Relaxed point defects in UHfNb2C4 (P2/m)

Each is one defect in a periodic cell, named by the atoms that it adds and removes. Nearby atoms may have rearranged, and its site needn't be the most stable one. Unless it was free, the lattice is the bulk crystal's, which may come from another functional.

One C vacancy (C31Hf8Nb16U8, net moment 2.1 μB), relaxed in r2SCAN:
63
Lattice="-3.7978 6.5149 -5.3918 -7.555 -6.5149 5.3632 -7.5143 -13.0297 21.5099" pbc="T T T"
C -3.803 3.257 -1.385
U -5.732 0 0.022
Hf -2.849 1.622 -0.01
U -5.679 3.25 -0.015
C -10.366 -1.62 1.386
C -4.688 -1.636 1.406
Nb -9.439 -3.23 2.66
Nb -6.527 -1.727 2.733
Nb -12.279 -1.63 2.66
Nb -3.782 0 2.681
C -8.516 -1.62 3.931
C -5.654 -3.254 3.979
C -2.843 -1.625 3.963
C -5.679 0 3.975
Hf -4.745 -4.826 5.283
U -7.553 0 5.336
U -7.57 -3.26 5.38
C -9.43 -6.515 6.732
C -9.437 -3.256 6.736
C -12.243 -4.879 6.77
C -6.569 -4.895 6.777
Nb -11.314 -3.267 8.035
Nb -5.751 -6.515 8.1
Nb -8.482 -4.885 8.052
Nb -5.642 -3.284 8.051
C -10.398 -4.89 9.326
C -4.718 -4.895 9.323
C -7.521 -6.515 9.354
C -7.56 -3.257 9.37
U -9.427 -6.515 10.728
Hf -12.265 -8.13 10.76
Hf -6.593 -8.143 10.751
Hf -12.265 -4.899 10.76
C -11.314 -9.793 12.108
C -14.149 -8.148 12.145
C -8.465 -8.138 12.145
C -11.331 -6.515 12.121
Nb -10.397 -8.124 13.414
Nb -7.533 -6.515 13.431
Nb -10.397 -4.906 13.414
Nb -10.284 -11.303 13.488
C -9.411 -9.775 14.734
C -12.289 -8.145 14.704
C -6.608 -8.149 14.702
C -9.43 -6.515 14.743
Hf -8.502 -8.204 16.038
Hf -14.148 -11.401 16.114
U -11.327 -9.769 16.135
C -13.189 -13.03 17.491
C -16.02 -11.406 17.508
C -10.351 -11.397 17.536
C -13.194 -9.774 17.491
Nb -12.26 -14.643 18.815
Nb -9.433 -13.03 18.821
Nb -12.26 -11.416 18.815
Nb -15.071 -9.763 18.79
C -11.341 -13.03 20.14
C -14.163 -11.396 20.066
C -8.491 -11.4 20.096
U -13.194 -16.28 21.495
Hf -10.363 -14.651 21.5
U -18.858 -13.03 21.48
C -15.071 -16.266 22.863
